Relaxed structures: Fd-3m Si(111) on R-3m RbTmO2(10-14)

4 cells of Si(111) on 2 of RbTmO2(10-14), with [1-21] along [1-210]; the film is strained by +2.3% and −1.6% in the plane and −0.1% along its normal. The learned potential PET-MAD placed the film on the substrate, for up to three pairs of terminations. DFT then relaxed up to 6 Å on each side of the interface, with the rest of the substrate held and the rest of the film rigid, and the same atoms of each slab alone.

The strained slab of Fd-3m Si(111) alone (H4Si64), relaxed in r2SCAN+rVV10:
68
Lattice="6.8065 0 0 0 7.5617 0 0 0 38.4" pbc="T T F"
Si 1.687 1.386 7.218
Si 5.09 3.277 7.217
Si 1.687 5.167 7.217
Si 5.09 7.058 7.217
Si 3.93 1.387 7.814
Si 0.526 3.277 7.814
Si 3.93 5.168 7.814
Si 0.526 7.058 7.814
Si 3.897 1.385 10.19
Si 0.494 3.275 10.19
Si 3.897 5.166 10.19
Si 0.494 7.056 10.19
Si 6.14 1.385 10.958
Si 2.736 3.275 10.958
Si 6.139 5.165 10.958
Si 2.736 7.056 10.958
Si 6.15 1.385 13.322
Si 2.747 3.276 13.322
Si 6.15 5.166 13.322
Si 2.747 7.056 13.322
Si 1.591 1.385 14.1
Si 4.994 3.275 14.1
Si 1.591 5.166 14.1
Si 4.994 7.056 14.1
Si 1.612 1.385 16.453
Si 5.016 3.276 16.453
Si 1.612 5.166 16.453
Si 5.016 7.056 16.453
Si 3.86 1.385 17.232
Si 0.457 3.275 17.232
Si 3.86 5.166 17.232
Si 0.457 7.056 17.232
Si 3.881 1.385 19.585
Si 0.478 3.276 19.585
Si 3.881 5.166 19.585
Si 0.478 7.056 19.585
Si 6.129 1.385 20.363
Si 2.726 3.275 20.363
Si 6.129 5.166 20.363
Si 2.726 7.056 20.363
Si 6.15 1.385 22.717
Si 2.747 3.276 22.717
Si 6.15 5.166 22.717
Si 2.747 7.056 22.717
Si 1.591 1.385 23.496
Si 4.994 3.275 23.496
Si 1.591 5.166 23.496
Si 4.994 7.056 23.496
Si 1.586 1.388 25.843
Si 4.989 3.278 25.843
Si 1.586 5.169 25.843
Si 4.989 7.059 25.843
Si 3.83 1.389 26.617
Si 0.427 3.279 26.617
Si 3.83 5.169 26.617
Si 0.427 7.06 26.617
Si 3.833 1.392 28.967
Si 0.43 3.282 28.967
Si 3.833 5.172 28.967
Si 0.43 7.063 28.967
Si 6.076 1.392 29.715
Si 2.673 3.282 29.715
Si 6.076 5.173 29.715
Si 2.673 7.063 29.715
H 6.071 1.393 31.209
H 2.668 3.284 31.209
H 6.071 5.174 31.209
H 2.668 7.065 31.209
